Relaxed structures from a DFT study of these cases:
- the reaction Hf(NMe2)2* + F* + HNMe2(g) → Hf(NMe2)3* + HF(g) at a top Hf atom (originally bonded to already come out onto the surface, 6.3 Å from its site, and has 6 F) on fluorinated monoclinic HfO2(-111), with 18.3 F per nm²
- the reaction Hf(NMe2)3* + F* → Hf vacancy + HfF(NMe2)3(g) at a top Hf atom (originally bonded to already come out onto the surface, 6.3 Å from its site, and has 6 F) on fluorinated monoclinic HfO2(-111), with 18.3 F per nm²
- the reaction Hf* + 4 F* → Hf vacancy + HfF4(g) at a top Hf atom (originally bonded to already come out onto the surface, 6.3 Å from its site, and has 6 F) on fluorinated monoclinic HfO2(-111), with 18.3 F per nm²
- the reaction Hf* + 4 F* + 3 HNMe2(g) → Hf vacancy + HfF(NMe2)3(g) + 3 HF(g) at a top Hf atom (originally bonded to already come out onto the surface, 6.3 Å from its site, and has 6 F) on fluorinated monoclinic HfO2(-111), with 18.3 F per nm²
- the reaction Hf(NMe2)2* + F* + Ga(NMe2)3(g) → Hf(NMe2)3* + GaF(NMe2)2(g) at a top Hf atom (originally bonded to already come out onto the surface, 6.3 Å from its site, and has 6 F) on fluorinated monoclinic HfO2(-111), with 18.3 F per nm²
- the reaction Hf* + 4 F* + 3 Ga(NMe2)3(g) → Hf vacancy + HfF(NMe2)3(g) + 3 GaF(NMe2)2(g) at a top Hf atom (originally bonded to already come out onto the surface, 6.3 Å from its site, and has 6 F) on fluorinated monoclinic HfO2(-111), with 18.3 F per nm²
- a top Hf atom (originally bonded to already come out onto the surface, 6.3 Å from its site, and has 6 F) carrying 2 NMe2 (the surface has 2 F fewer) on fluorinated monoclinic HfO2(-111), with 18.3 F per nm²
- a top Hf atom (originally bonded to already come out onto the surface, 6.3 Å from its site, and has 6 F) carrying 3 NMe2 (the surface has 3 F fewer) on fluorinated monoclinic HfO2(-111), with 18.3 F per nm²

They can include metastable forms and reference structures, such as a clean host or a free molecule. Learned potentials proposed many of the starting structures, and made any amorphous part.

A slab (C6F45H18Hf36N3O48), relaxed in r2SCAN+rVV10 with the first 48 atoms held:
156
Lattice="11.8704 0 0 -4.9449 11.0328 0 0 0 30" pbc="T T F"
F 9.338 1.95 6.002
F 3.736 5.632 6
F -1.868 9.308 6
F 6.496 1.331 6.55
F 0.893 5.012 6.549
F 7.156 8.689 6.55
F 2.478 2.904 6.79
F 8.741 6.584 6.793
F 3.136 10.257 6.793
F -0.059 2.375 6.91
F 6.208 6.051 6.912
F 0.603 9.726 6.913
F 7.902 3.656 7.112
F 2.297 7.333 7.113
F -3.308 11.009 7.113
F 10.588 0.273 7.436
F 4.982 3.952 7.436
F -0.624 7.63 7.437
O 4.238 0.622 7.831
Hf 9.644 2.478 7.787
O -1.368 4.301 7.831
Hf 4.039 6.155 7.787
O 4.898 7.978 7.832
Hf -1.566 9.832 7.787
Hf 6.326 0.195 8.047
Hf 0.721 3.875 8.045
Hf 6.986 7.552 8.046
Hf 3.796 2.488 8.232
Hf -1.809 6.166 8.234
Hf 4.457 9.844 8.233
F 8.348 0.873 8.5
F 2.743 4.551 8.499
F -2.862 8.229 8.502
Hf 0.484 0.349 8.714
Hf 6.749 4.027 8.713
Hf 1.143 7.705 8.713
F 1.806 2.053 8.871
O 5.873 2.157 8.941
F 8.072 5.729 8.873
O 0.267 5.835 8.941
F 2.467 9.407 8.875
O 6.533 9.512 8.942
O -0.677 2.062 9.205
O 5.588 5.74 9.205
O -0.017 9.419 9.206
O 8.494 3.226 9.455
O 2.889 6.904 9.455
O -2.716 10.583 9.456
O 3.79 2.898 10.187
O -1.788 6.583 10.176
O 4.48 10.296 10.162
O 6.59 0.192 10.485
O 1.012 3.867 10.52
O 7.267 7.557 10.486
O 0.215 0.265 10.797
O 6.478 3.943 10.815
O 0.881 7.617 10.823
Hf 5.474 1.997 11.116
Hf -0.092 5.658 11.138
Hf 6.143 9.322 11.082
Hf -0.266 2.313 11.243
O 4.857 7.777 11.223
O 4.2 0.415 11.302
O -1.38 4.091 11.287
Hf 5.973 5.996 11.295
Hf 0.379 9.669 11.291
Hf 8.543 3.503 11.517
O 4.028 5.352 11.537
Hf 2.928 7.13 11.503
Hf -2.675 10.854 11.489
O 9.665 1.697 11.599
O -1.579 9.057 11.562
Hf 8.37 0.124 11.712
Hf -2.829 7.449 11.726
Hf 2.784 3.772 11.814
O 8.015 5.542 12
O 2.452 9.22 11.999
O 1.746 1.826 12.055
O 7.235 1.903 12.274
O 1.648 5.588 12.349
O -3.967 9.282 12.284
O 5.111 10.192 12.635
O 4.471 2.827 12.701
O -1.156 6.548 12.66
F -0.218 2.637 13.319
O 5.958 6.324 13.34
O 0.462 9.948 13.343
O 8.708 3.666 13.599
O 3.291 7.383 13.579
O -2.338 10.951 13.739
O 8.048 0.035 13.889
O 2.393 3.647 13.945
O -3.273 7.32 13.867
Hf 7.64 5.371 14.103
Hf 2.196 9.125 14.076
Hf 1.424 1.738 14.235
F 0.824 7.476 14.214
O 0.211 0.076 14.285
Hf 7.694 2.107 14.438
Hf -3.548 9.323 14.393
O 6.428 3.752 14.514
F -0.015 5.135 14.497
F 6.218 8.706 14.458
F 5.646 1.292 14.633
Hf 5.208 10.749 14.603
Hf 1.988 5.615 14.716
Hf -1.258 6.844 14.715
F 9.766 1.654 14.813
Hf 4.486 3.333 14.8
O -1.581 8.855 14.911
O 4.061 5.257 14.995
Hf 4.862 7.076 15.025
Hf -0.633 10.658 14.999
F 3.956 9.176 15.232
F 3.283 1.608 15.272
F 9.263 5.491 15.446
F 6.655 6.173 15.726
F 1.187 9.806 15.725
F 0.704 2.239 15.905
F 2.761 7.186 15.902
F 7.673 1.875 16.323
F -3.988 9.238 16.305
F 1.775 4.762 16.378
F -0.334 6.868 16.397
F 5.599 10.53 16.543
F 4.808 3.058 16.652
F 5.274 7.846 16.819
F -1.065 10.685 16.843
H -2.776 6.588 17.773
H -2.465 8.336 17.886
Hf 6.456 9.248 18.226
H 0.459 1.866 18.296
H 10.732 1.12 18.436
C -2.88 7.476 18.415
H 3.997 7.365 18.643
N 7.61 7.692 18.802
C -0.141 1.162 18.883
H 7.153 5.629 18.933
N -4.47 10.878 18.932
H 2.453 0.593 18.953
H 2.803 8.589 19.095
H -2.243 7.301 19.293
C 3.774 8.148 19.365
N 4.818 9.16 19.413
C 7.107 6.547 19.539
C -3.146 10.955 19.525
H -2.678 9.972 19.561
H 6.071 6.703 19.842
H -0.251 1.581 19.894
H 3.558 10.655 20.233
H 3.649 7.672 20.348
H 7.699 6.368 20.447
C 4.499 10.13 20.451
H 1.745 0.309 20.552
H 5.292 10.867 20.555
H 4.374 9.63 21.421

A slab (C6F45H18Hf36N3O48), relaxed in r2SCAN+rVV10 with the first 48 atoms held:
156
Lattice="11.8704 0 0 -4.9449 11.0328 0 0 0 30" pbc="T T F"
F 9.338 1.95 6.002
F 3.736 5.632 6
F -1.868 9.308 6
F 6.496 1.331 6.55
F 0.893 5.012 6.549
F 7.156 8.689 6.55
F 2.478 2.904 6.79
F 8.741 6.584 6.793
F 3.136 10.257 6.793
F -0.059 2.375 6.91
F 6.208 6.051 6.912
F 0.603 9.726 6.913
F 7.902 3.656 7.112
F 2.297 7.333 7.113
F -3.308 11.009 7.113
F 10.588 0.273 7.436
F 4.982 3.952 7.436
F -0.624 7.63 7.437
O 4.238 0.622 7.831
Hf 9.644 2.478 7.787
O -1.368 4.301 7.831
Hf 4.039 6.155 7.787
O 4.898 7.978 7.832
Hf -1.566 9.832 7.787
Hf 6.326 0.195 8.047
Hf 0.721 3.875 8.045
Hf 6.986 7.552 8.046
Hf 3.796 2.488 8.232
Hf -1.809 6.166 8.234
Hf 4.457 9.844 8.233
F 8.348 0.873 8.5
F 2.743 4.551 8.499
F -2.862 8.229 8.502
Hf 0.484 0.349 8.714
Hf 6.749 4.027 8.713
Hf 1.143 7.705 8.713
F 1.806 2.053 8.871
O 5.873 2.157 8.941
F 8.072 5.729 8.873
O 0.267 5.835 8.941
F 2.467 9.407 8.875
O 6.533 9.512 8.942
O -0.677 2.062 9.205
O 5.588 5.74 9.205
O -0.017 9.419 9.206
O 8.494 3.226 9.455
O 2.889 6.904 9.455
O -2.716 10.583 9.456
O 3.787 2.896 10.178
O -1.813 6.577 10.174
O 4.48 10.278 10.174
O 6.598 0.196 10.466
O 0.967 3.81 10.467
O 7.285 7.561 10.508
O 0.226 0.262 10.81
O 6.486 3.932 10.807
O 0.854 7.637 10.807
Hf 5.5 1.966 11.048
Hf -0.098 5.641 11.082
Hf 6.159 9.319 11.101
Hf -0.297 2.291 11.248
O 4.889 7.765 11.239
O 4.2 0.432 11.277
O -1.388 4.07 11.335
Hf 5.966 5.983 11.298
Hf 0.367 9.67 11.316
Hf 8.53 3.493 11.528
O 4.039 5.348 11.515
Hf 2.913 7.132 11.51
Hf -2.669 10.837 11.514
O 9.629 1.688 11.577
O -1.583 9.043 11.57
Hf 8.359 0.1 11.725
Hf -2.857 7.46 11.749
Hf 2.723 3.832 11.757
O 7.999 5.535 12.04
O 2.414 9.222 11.987
O 1.74 1.836 12.106
O 1.656 5.589 12.116
O 7.208 1.887 12.3
O -3.968 9.286 12.365
O 4.517 2.915 12.619
O -1.179 6.502 12.63
O 5.131 10.217 12.643
F -0.27 2.454 13.354
O 5.881 6.112 13.394
O 0.446 10.028 13.373
O 3.422 7.478 13.535
O 8.68 3.628 13.633
O -2.271 10.983 13.653
O 2.428 3.655 13.886
O -3.233 7.299 13.883
O 3.103 11.023 13.905
F 0.793 7.495 14.008
Hf 2.159 9.061 14.075
Hf 1.456 1.659 14.197
Hf 7.668 5.365 14.151
F 0.098 4.984 14.27
O 0.21 0.058 14.433
F 6.128 8.634 14.447
Hf 7.709 2.043 14.47
Hf 4.524 3.256 14.521
F 5.598 1.32 14.591
Hf -1.117 6.769 14.591
Hf -3.517 9.313 14.567
Hf 5.172 10.611 14.633
O 6.449 3.703 14.699
F 9.745 1.543 14.929
Hf 4.73 6.891 15.001
O -1.484 8.714 15.007
Hf -0.669 10.589 15.125
F 3.328 1.786 15.346
O 3.974 5.027 15.291
F 9.399 5.476 15.428
F 3.822 9.138 15.357
Hf 1.783 5.03 15.495
F 0.929 2.903 15.71
F 6.652 6.134 15.74
F 1.109 9.546 15.744
F 2.584 6.925 15.812
F -2.658 10.653 15.989
F 0.138 6.29 16.2
F 7.743 8.596 16.307
F 7.594 1.779 16.354
F 5.671 10.316 16.553
F 5.079 7.639 16.822
F 4.663 0.216 16.871
F 2.051 4.528 17.278
H 1.211 1.233 17.87
H -2.753 7.474 17.883
H 8.53 5.803 18.02
H 11.336 0.97 18.063
Hf 6.406 8.913 18.186
C 0.44 0.804 18.527
C 8.61 6.768 18.545
H -2.153 10.626 18.745
H 3.803 7.361 18.767
N -4.261 10.429 18.777
N 7.31 7.266 18.948
H 2.715 8.75 18.898
C 3.606 8.273 19.331
N 4.75 9.168 19.32
H 6.532 5.347 19.396
H -2.609 6.608 19.416
C -2.957 10.259 19.398
H 0.464 1.383 19.462
H -2.771 9.21 19.626
H 3.602 10.89 19.762
C 6.679 6.333 19.864
C 4.475 10.338 20.138
H 5.71 6.706 20.192
H 5.331 11.011 20.151
H -2.896 10.821 20.34
H 3.349 7.98 20.359
H 7.298 6.176 20.759
H 4.257 10.05 21.176

A slab (C6F45H18Hf36N3O48), relaxed in r2SCAN+rVV10 with the first 48 atoms held:
156
Lattice="11.8704 0 0 -4.9449 11.0328 0 0 0 30" pbc="T T F"
F 9.338 1.95 6.002
F 3.736 5.632 6
F -1.868 9.308 6
F 6.496 1.331 6.55
F 0.893 5.012 6.549
F 7.156 8.689 6.55
F 2.478 2.904 6.79
F 8.741 6.584 6.793
F 3.136 10.257 6.793
F -0.059 2.375 6.91
F 6.208 6.051 6.912
F 0.603 9.726 6.913
F 7.902 3.656 7.112
F 2.297 7.333 7.113
F -3.308 11.009 7.113
F 10.588 0.273 7.436
F 4.982 3.952 7.436
F -0.624 7.63 7.437
O 4.238 0.622 7.831
Hf 9.644 2.478 7.787
O -1.368 4.301 7.831
Hf 4.039 6.155 7.787
O 4.898 7.978 7.832
Hf -1.566 9.832 7.787
Hf 6.326 0.195 8.047
Hf 0.721 3.875 8.045
Hf 6.986 7.552 8.046
Hf 3.796 2.488 8.232
Hf -1.809 6.166 8.234
Hf 4.457 9.844 8.233
F 8.348 0.873 8.5
F 2.743 4.551 8.499
F -2.862 8.229 8.502
Hf 0.484 0.349 8.714
Hf 6.749 4.027 8.713
Hf 1.143 7.705 8.713
F 1.806 2.053 8.871
O 5.873 2.157 8.941
F 8.072 5.729 8.873
O 0.267 5.835 8.941
F 2.467 9.407 8.875
O 6.533 9.512 8.942
O -0.677 2.062 9.205
O 5.588 5.74 9.205
O -0.017 9.419 9.206
O 8.494 3.226 9.455
O 2.889 6.904 9.455
O -2.716 10.583 9.456
O 3.796 2.897 10.173
O -1.806 6.575 10.182
O 4.481 10.283 10.168
O 6.604 0.189 10.464
O 0.984 3.868 10.485
O 7.265 7.557 10.509
O 0.206 0.253 10.808
O 6.481 3.937 10.808
O 0.874 7.618 10.821
Hf 5.507 1.964 11.048
Hf -0.122 5.668 11.13
Hf 6.161 9.321 11.1
O 4.213 0.43 11.268
Hf -0.277 2.296 11.257
O -1.385 4.079 11.324
Hf 5.966 5.991 11.296
O 4.86 7.772 11.253
Hf 0.36 9.669 11.311
Hf 8.536 3.5 11.525
O 4.009 5.348 11.517
Hf 2.921 7.131 11.501
O -1.577 9.051 11.549
Hf -2.676 10.861 11.517
O 9.648 1.69 11.608
Hf 8.367 0.107 11.714
Hf 2.714 3.786 11.737
Hf -2.838 7.463 11.765
O 1.742 1.847 12.026
O 8.01 5.536 12.019
O 2.432 9.212 12.005
O 7.21 1.889 12.287
O 1.627 5.584 12.319
O -3.952 9.279 12.333
O 4.511 2.905 12.622
O 5.089 10.182 12.635
O -1.157 6.55 12.667
F -0.206 2.565 13.338
O 5.927 6.235 13.355
O 0.437 9.973 13.371
O 8.658 3.641 13.615
O 3.265 7.341 13.594
O -2.245 11.025 13.617
O 8.034 0.013 13.901
O 2.394 3.628 13.858
O -3.269 7.309 13.895
Hf 7.636 5.369 14.127
Hf 2.156 9.116 14.08
O 0.19 0.047 14.222
F 0.819 7.431 14.234
Hf 1.448 1.664 14.281
F 6.168 8.667 14.417
Hf 7.686 2.062 14.458
Hf 4.491 3.291 14.519
F -0.018 5.098 14.483
Hf -3.542 9.355 14.524
F 5.585 1.316 14.577
Hf 5.2 10.7 14.603
O 6.425 3.715 14.685
Hf 1.981 5.563 14.698
Hf -1.265 6.812 14.727
F 9.736 1.609 14.877
O 4.07 5.159 15.021
Hf 4.83 7.027 15.031
O -1.549 8.813 14.957
Hf -0.704 10.636 15.113
F 3.919 9.149 15.256
F 3.344 1.833 15.383
F 9.256 5.457 15.465
F 6.626 6.143 15.741
F 1.143 9.672 15.731
F 0.652 2.256 15.88
F 2.777 7.077 15.924
F -2.783 10.794 15.901
F 7.585 1.772 16.338
F 1.774 4.678 16.346
F 7.772 8.638 16.292
F -0.368 6.798 16.425
F 5.759 10.396 16.494
F 5.18 7.745 16.847
F 4.533 0.148 16.911
H 8.547 5.858 18.022
H -2.707 7.521 17.956
H -0.32 1.008 18.144
H 1.423 1.281 18.095
Hf 6.516 9.003 18.211
C 8.623 6.804 18.579
C 0.614 0.821 18.677
H 3.772 7.609 18.669
H 2.789 9.069 18.851
N -4.1 10.434 18.875
H -1.993 10.611 18.942
N 7.317 7.307 18.958
H 6.478 5.392 19.287
C 3.638 8.508 19.269
N 4.844 9.318 19.308
H -2.623 6.61 19.462
C -2.827 10.224 19.544
H 0.562 1.348 19.641
H -2.658 9.165 19.736
H 8.758 0.068 19.806
C 6.625 6.354 19.803
H 5.649 6.737 20.1
H 10.481 0.04 20.242
C 4.634 10.467 20.174
H 3.347 8.194 20.282
H -2.804 10.747 20.51
H 7.196 6.145 20.718
H 4.365 10.146 21.19

A slab (C6F45H18Hf36N3O48), relaxed in r2SCAN+rVV10 with the first 48 atoms held:
156
Lattice="11.8704 0 0 -4.9449 11.0328 0 0 0 30" pbc="T T F"
F 9.338 1.95 6.002
F 3.736 5.632 6
F -1.868 9.308 6
F 6.496 1.331 6.55
F 0.893 5.012 6.549
F 7.156 8.689 6.55
F 2.478 2.904 6.79
F 8.741 6.584 6.793
F 3.136 10.257 6.793
F -0.059 2.375 6.91
F 6.208 6.051 6.912
F 0.603 9.726 6.913
F 7.902 3.656 7.112
F 2.297 7.333 7.113
F -3.308 11.009 7.113
F 10.588 0.273 7.436
F 4.982 3.952 7.436
F -0.624 7.63 7.437
O 4.238 0.622 7.831
Hf 9.644 2.478 7.787
O -1.368 4.301 7.831
Hf 4.039 6.155 7.787
O 4.898 7.978 7.832
Hf -1.566 9.832 7.787
Hf 6.326 0.195 8.047
Hf 0.721 3.875 8.045
Hf 6.986 7.552 8.046
Hf 3.796 2.488 8.232
Hf -1.809 6.166 8.234
Hf 4.457 9.844 8.233
F 8.348 0.873 8.5
F 2.743 4.551 8.499
F -2.862 8.229 8.502
Hf 0.484 0.349 8.714
Hf 6.749 4.027 8.713
Hf 1.143 7.705 8.713
F 1.806 2.053 8.871
O 5.873 2.157 8.941
F 8.072 5.729 8.873
O 0.267 5.835 8.941
F 2.467 9.407 8.875
O 6.533 9.512 8.942
O -0.677 2.062 9.205
O 5.588 5.74 9.205
O -0.017 9.419 9.206
O 8.494 3.226 9.455
O 2.889 6.904 9.455
O -2.716 10.583 9.456
O 3.787 2.895 10.178
O -1.813 6.577 10.174
O 4.48 10.278 10.174
O 6.598 0.196 10.466
O 0.967 3.81 10.467
O 7.285 7.56 10.508
O 0.226 0.261 10.81
O 6.486 3.932 10.807
O 0.854 7.637 10.808
Hf 5.5 1.966 11.048
Hf -0.098 5.641 11.082
Hf 6.158 9.319 11.101
Hf -0.297 2.291 11.249
O 4.889 7.765 11.239
O 4.2 0.432 11.276
O -1.388 4.07 11.335
Hf 5.966 5.983 11.299
Hf 0.367 9.67 11.316
Hf 8.53 3.492 11.528
O 4.039 5.348 11.515
Hf 2.913 7.132 11.51
Hf -2.669 10.837 11.513
O 9.629 1.688 11.576
O -1.583 9.043 11.569
Hf 8.359 0.1 11.725
Hf -2.857 7.46 11.749
Hf 2.722 3.832 11.757
O 7.999 5.534 12.04
O 2.414 9.223 11.987
O 1.74 1.836 12.105
O 1.656 5.589 12.117
O 7.208 1.887 12.301
O -3.968 9.286 12.364
O 4.518 2.915 12.619
O -1.179 6.501 12.63
O 5.13 10.217 12.643
F -0.27 2.454 13.354
O 5.881 6.111 13.393
O 0.446 10.028 13.374
O 3.421 7.479 13.535
O 8.68 3.627 13.634
O -2.27 10.982 13.651
O 2.427 3.654 13.887
O -3.233 7.299 13.882
O 3.103 11.023 13.905
F 0.792 7.496 14.008
Hf 2.158 9.062 14.076
Hf 1.456 1.658 14.197
Hf 7.668 5.364 14.151
F 0.099 4.984 14.27
O 0.21 0.057 14.43
F 6.127 8.633 14.446
Hf 7.709 2.042 14.472
Hf 4.524 3.256 14.521
F 5.6 1.32 14.594
Hf -1.118 6.77 14.591
Hf -3.518 9.313 14.564
Hf 5.172 10.611 14.634
O 6.449 3.703 14.699
F 9.745 1.543 14.931
Hf 4.73 6.891 15
O -1.485 8.714 15.007
Hf -0.671 10.589 15.125
F 3.329 1.786 15.345
O 3.974 5.028 15.29
F 9.399 5.476 15.428
F 3.822 9.14 15.358
Hf 1.783 5.03 15.495
F 0.93 2.9 15.711
F 6.652 6.136 15.739
F 1.108 9.547 15.744
F 2.582 6.925 15.811
F -2.662 10.656 15.986
F 0.137 6.291 16.2
F 7.743 8.599 16.306
F 7.595 1.781 16.357
F 5.675 10.314 16.553
F 5.076 7.638 16.82
F 4.656 0.214 16.873
F 2.051 4.527 17.278
H 1.186 1.217 17.881
H -2.756 7.475 17.87
H 8.538 5.8 18.006
H 11.317 0.943 18.115
Hf 6.41 8.905 18.188
C 8.612 6.765 18.532
C 0.433 0.783 18.556
H 3.783 7.372 18.748
N -4.257 10.41 18.803
H -2.151 10.622 18.774
N 7.31 7.252 18.94
H 2.713 8.769 18.921
C 3.604 8.273 19.334
N 4.757 9.155 19.328
H 6.564 5.324 19.391
H -2.603 6.608 19.401
C -2.954 10.244 19.423
H 0.474 1.362 19.49
H -2.76 9.195 19.644
H 3.646 10.899 19.785
C 6.69 6.313 19.857
H 5.712 6.671 20.176
C 4.499 10.317 20.164
H 5.371 10.967 20.202
H 3.355 7.962 20.358
H -2.897 10.801 20.369
H 7.306 6.169 20.757
H 4.256 10.015 21.192
